Relaxed structures: Im-3m Li(100) on I4/m Zr5Te4(110)

10 cells of Li(100) on 4 of Zr5Te4(110), with [02-1] along [001]; the film is strained by −0.4% and −1.7% in the plane and +2.0% along its normal. The learned potential PET-MAD placed the film on the substrate, for up to three pairs of terminations. DFT then relaxed up to 6 Å on each side of the interface, with the rest of the substrate held and the rest of the film rigid, and the same atoms of each slab alone.

The strained slab of Im-3m Li(100) alone (Li70), relaxed in r2SCAN+rVV10:
70
Lattice="-7.7392 0 0 0 -15.2794 0 0 0 24" pbc="T T F"
Li -3.467 -14.895 6.68
Li -6.562 -13.367 6.68
Li -1.919 -11.839 6.68
Li -5.014 -10.311 6.68
Li -0.371 -8.783 6.68
Li -3.467 -7.255 6.68
Li -6.562 -5.727 6.68
Li -1.919 -4.199 6.68
Li -5.014 -2.671 6.68
Li -0.371 -1.143 6.68
Li -1.143 -14.131 8.564
Li -4.239 -12.603 8.564
Li -7.335 -11.075 8.564
Li -2.691 -9.547 8.564
Li -5.787 -8.019 8.564
Li -1.143 -6.491 8.564
Li -4.239 -4.963 8.564
Li -7.335 -3.435 8.564
Li -2.691 -1.907 8.564
Li -5.787 -0.379 8.564
Li -3.465 -14.898 10.284
Li -6.561 -13.37 10.284
Li -1.918 -11.842 10.284
Li -5.013 -10.314 10.284
Li -0.37 -8.786 10.284
Li -3.465 -7.258 10.284
Li -6.561 -5.73 10.284
Li -1.918 -4.202 10.284
Li -5.013 -2.674 10.284
Li -0.37 -1.146 10.284
Li -1.143 -14.136 12
Li -4.239 -12.608 12
Li -7.334 -11.08 12
Li -2.691 -9.552 12
Li -5.786 -8.024 12
Li -1.143 -6.496 12
Li -4.239 -4.968 12
Li -7.334 -3.44 12
Li -2.691 -1.912 12
Li -5.786 -0.384 12
Li -3.466 -14.898 13.717
Li -6.562 -13.37 13.717
Li -1.918 -11.842 13.717
Li -5.014 -10.314 13.717
Li -0.37 -8.786 13.717
Li -3.466 -7.258 13.717
Li -6.562 -5.73 13.717
Li -1.918 -4.202 13.717
Li -5.014 -2.674 13.717
Li -0.37 -1.146 13.717
Li -1.143 -14.13 15.436
Li -4.239 -12.602 15.436
Li -7.335 -11.075 15.436
Li -2.691 -9.547 15.436
Li -5.787 -8.019 15.436
Li -1.143 -6.491 15.436
Li -4.239 -4.963 15.436
Li -7.335 -3.435 15.436
Li -2.691 -1.907 15.436
Li -5.787 -0.379 15.436
Li -3.466 -14.894 17.32
Li -6.562 -13.367 17.32
Li -1.919 -11.838 17.32
Li -5.014 -10.311 17.32
Li -0.371 -8.783 17.32
Li -3.466 -7.255 17.32
Li -6.562 -5.727 17.32
Li -1.919 -4.199 17.32
Li -5.014 -2.671 17.32
Li -0.371 -1.143 17.32
